Relaxed surfaces of Ag6SiSO8 (I41/amd)

Miller indices refer to the conventional cell with roughly a = 7.1 Å, c = 17.7 Å. A slab's termination, or an adsorbate's site, needn't be the most stable one. Unless it was free, the lattice is the bulk crystal's, which may come from another functional.

A (101) slab with H added as an adsorbate (24 Ag, 1 H, 32 O, 4 S and 4 Si atoms, net moment 0.9 μB), relaxed in r2SCAN with the first 17 atoms held:
65
Lattice="6.9321 0 0 -3.4661 9.6727 0 0 0 27.379" pbc="T T F"
O 5.092 1.972 5.748
O 3.79 0.026 6.309
O 2.788 9.591 6.338
S 5.049 0.743 6.605
Ag -0.503 3.294 6.651
Ag 1.527 1.022 6.981
O 1.745 6.514 7.498
Ag 0.015 7.711 7.848
Ag 3.447 7.707 7.863
O 5.066 1.146 8.054
O 3.103 4.275 8.117
O 0.363 4.365 8.18
Si 1.782 5.168 8.43
O -1.752 8.849 8.425
Ag -1.828 5.317 8.561
Ag 3.128 2.393 9.122
Ag 0.272 2.376 9.267
Ag 1.689 9.107 9.883
O 1.739 5.544 10.044
Si -1.747 9.301 10.015
O 5.223 3.443 10.225
O 0.332 0.452 10.333
O 3.049 0.548 10.282
Ag 0.01 6.72 10.561
Ag 3.457 6.754 10.59
O -1.698 7.983 10.993
Ag 1.766 3.618 11.512
S 5.214 3.836 11.656
O 4.015 4.667 11.931
O -0.498 4.624 11.969
Ag 0.305 1.15 12.431
Ag 3.158 1.178 12.425
O 5.184 2.614 12.498
O 1.676 9.345 12.543
O 0.491 7.286 13.037
O 2.919 7.313 12.985
S 1.703 8.09 13.324
Ag -1.733 8.404 13.362
O 1.796 4.027 13.912
Ag -0.092 5.227 14.322
Ag 3.524 5.267 14.308
O 0.411 1.86 14.515
O 3.14 1.793 14.596
O 1.73 8.41 14.791
Si 1.782 2.688 14.852
Ag 5.234 2.875 15.016
O -1.815 6.567 15.004
Ag -3.166 9.565 15.54
Ag -0.313 9.59 15.686
Ag 1.65 6.423 16.244
O 1.778 3.098 16.465
Si -1.74 6.796 16.613
O 5.587 1.133 16.872
O -0.483 7.764 16.94
Ag 3.524 4.237 17.01
O 3.77 7.643 16.992
Ag -0.016 4.188 17.059
O -1.721 5.44 17.508
H 3.71 8.117 17.841
Ag 2.431 1.509 18.029
S 5.798 1.258 18.347
Ag 0.928 8.424 18.294
O 0.026 2.115 18.646
O 2.63 9.548 18.899
O 4.552 1.778 18.959

A (101) slab with H added as an adsorbate (24 Ag, 1 H, 32 O, 4 S and 4 Si atoms, net moment 1 μB), relaxed in r2SCAN with the first 17 atoms held:
65
Lattice="6.9321 0 0 -3.4661 9.6727 0 0 0 27.379" pbc="T T F"
O 5.092 1.972 5.748
O 3.79 0.026 6.309
O 2.788 9.591 6.338
S 5.049 0.743 6.605
Ag -0.503 3.294 6.651
Ag 1.527 1.022 6.981
O 1.745 6.514 7.498
Ag 0.015 7.711 7.848
Ag 3.447 7.707 7.863
O 5.066 1.146 8.054
O 3.103 4.275 8.117
O 0.363 4.365 8.18
Si 1.782 5.168 8.43
O -1.752 8.849 8.425
Ag -1.828 5.317 8.561
Ag 3.128 2.393 9.122
Ag 0.272 2.376 9.267
Ag 1.69 9.084 9.856
O 1.741 5.541 10.044
Si -1.754 9.298 10.013
O 5.211 3.447 10.236
O 0.329 0.454 10.312
O 3.046 0.542 10.277
Ag -0.006 6.706 10.558
Ag 3.463 6.731 10.605
O -1.713 7.982 10.994
Ag 1.756 3.616 11.522
S 5.221 3.832 11.672
O -0.503 4.639 11.968
O 4.009 4.633 11.977
Ag 0.301 1.111 12.422
Ag 3.166 1.168 12.389
O 1.694 9.277 12.404
O 5.228 2.599 12.5
O 0.485 7.263 13.01
O 2.915 7.275 13.031
S 1.693 8.081 13.279
Ag -1.763 8.337 13.376
O 1.735 3.964 13.94
Ag 0.016 5.225 14.397
Ag 3.502 5.19 14.378
O 0.405 1.734 14.539
O 3.145 1.787 14.509
O 1.681 8.508 14.709
Si 1.763 2.605 14.856
Ag 5.248 2.837 15.007
O -1.717 6.383 15.041
Ag -0.29 9.544 15.587
Ag -3.201 9.553 15.644
Ag 1.832 6.525 16.348
O 1.768 2.947 16.477
Si -1.782 6.966 16.558
O -0.323 7.613 16.91
O 3.802 7.784 16.859
O 5.408 1.195 17.043
Ag 0.023 4.227 17.016
Ag 3.534 4.056 17.057
O -1.842 5.621 17.607
Ag 1.709 1.04 17.761
Ag 0.282 8.982 18.328
S 5.522 1.658 18.458
O 5.363 3.134 18.504
H -1.839 5.812 18.553
O -0.127 1.249 19.048
O 4.398 1.062 19.267

A (101) slab with H added as an adsorbate (24 Ag, 1 H, 32 O, 4 S and 4 Si atoms, net moment 0.9 μB), relaxed in r2SCAN with the first 17 atoms held:
65
Lattice="6.9321 0 0 -3.4661 9.6727 0 0 0 27.379" pbc="T T F"
O 5.092 1.972 5.748
O 3.79 0.026 6.309
O 2.788 9.591 6.338
S 5.049 0.743 6.605
Ag -0.503 3.294 6.651
Ag 1.527 1.022 6.981
O 1.745 6.514 7.498
Ag 0.015 7.711 7.848
Ag 3.447 7.707 7.863
O 5.066 1.146 8.054
O 3.103 4.275 8.117
O 0.363 4.365 8.18
Si 1.782 5.168 8.43
O -1.752 8.849 8.425
Ag -1.828 5.317 8.561
Ag 3.128 2.393 9.122
Ag 0.272 2.376 9.267
Ag 1.693 9.1 9.884
O 1.742 5.545 10.043
Si -1.744 9.295 10.015
O 5.216 3.432 10.211
O 0.335 0.447 10.325
O 3.053 0.545 10.276
Ag 0.023 6.727 10.576
Ag 3.471 6.745 10.593
O -1.689 7.983 10.999
Ag 1.76 3.603 11.501
S 5.215 3.828 11.642
O -0.503 4.631 11.938
O 4.009 4.644 11.929
Ag 0.309 1.123 12.422
Ag 3.164 1.159 12.407
O 5.208 2.608 12.485
O 1.698 9.323 12.538
O 2.938 7.287 12.975
O 0.511 7.286 13.097
S 1.741 8.08 13.339
Ag -1.745 8.384 13.4
O 1.752 3.965 13.893
Ag -0.102 5.186 14.306
Ag 3.48 5.2 14.316
O 0.409 1.762 14.514
O 3.14 1.761 14.549
Si 1.767 2.622 14.829
O 1.821 8.419 14.799
Ag 5.236 2.799 15.004
O -1.853 6.501 14.982
Ag -0.223 9.511 15.645
Ag -3.103 9.563 15.743
Ag 1.706 6.357 16.234
O 1.76 3.022 16.441
Si -1.682 6.676 16.586
O 5.467 1.049 16.882
O -0.306 7.504 16.853
Ag 0.003 4.13 17.029
Ag 3.507 4.132 17.038
O 3.894 7.59 17.065
O -1.715 5.33 17.483
Ag 2.002 1.178 17.842
H 3.846 7.8 18.007
S 5.488 1.463 18.327
Ag 0.505 8.685 18.343
O -0.19 2.188 18.621
O 4.283 2.275 18.597
O 5.467 0.224 19.183

A (101) slab (24 Ag, 32 O, 4 S and 4 Si atoms), relaxed in r2SCAN with the first 17 atoms held:
64
Lattice="6.9321 0 0 -3.4661 9.6727 0 0 0 27.379" pbc="T T F"
O 5.092 1.972 5.748
O 3.79 0.026 6.309
O 2.788 9.591 6.338
S 5.049 0.743 6.605
Ag -0.503 3.294 6.651
Ag 1.527 1.022 6.981
O 1.745 6.514 7.498
Ag 0.015 7.711 7.848
Ag 3.447 7.707 7.863
O 5.066 1.146 8.054
O 3.103 4.275 8.117
O 0.363 4.365 8.18
Si 1.782 5.168 8.43
O -1.752 8.849 8.425
Ag -1.828 5.317 8.561
Ag 3.128 2.393 9.122
Ag 0.272 2.376 9.267
Ag 1.697 9.093 9.848
O 1.742 5.547 10.041
Si -1.749 9.303 10.016
O 5.204 3.349 10.228
O 0.342 0.467 10.337
O 3.045 0.552 10.289
Ag -0.006 6.708 10.552
Ag 3.477 6.727 10.591
O -1.706 7.982 10.986
Ag 1.755 3.602 11.491
S 5.221 3.796 11.644
O -0.5 4.614 11.894
O 4.007 4.608 11.912
O 1.704 9.287 12.345
Ag 3.17 1.148 12.415
Ag 0.301 1.076 12.466
O 5.233 2.608 12.537
O 0.503 7.28 12.984
O 2.928 7.288 12.972
S 1.713 8.099 13.237
Ag -1.751 8.293 13.39
O 1.71 3.915 13.894
Ag 0.011 5.188 14.329
Ag 3.46 5.17 14.292
O 3.13 1.757 14.545
O 0.427 1.672 14.591
O 1.725 8.545 14.654
O -1.735 6.35 14.842
Si 1.755 2.594 14.864
Ag 5.241 2.804 15.034
Ag -0.275 9.523 15.618
Ag -3.132 9.498 15.749
Ag 1.829 6.576 16.321
O 1.76 3.049 16.455
Si -1.778 6.73 16.452
O -0.36 7.536 16.704
O 5.349 1.084 16.828
O 3.831 7.621 16.762
Ag -0.007 4.188 17.036
Ag 3.493 4.188 17.017
O -1.739 5.384 17.385
Ag 1.926 1.197 17.897
Ag 0.51 8.608 18.227
S 5.367 1.482 18.279
O 4.169 2.313 18.548
O -0.301 2.19 18.578
O 5.318 0.25 19.132
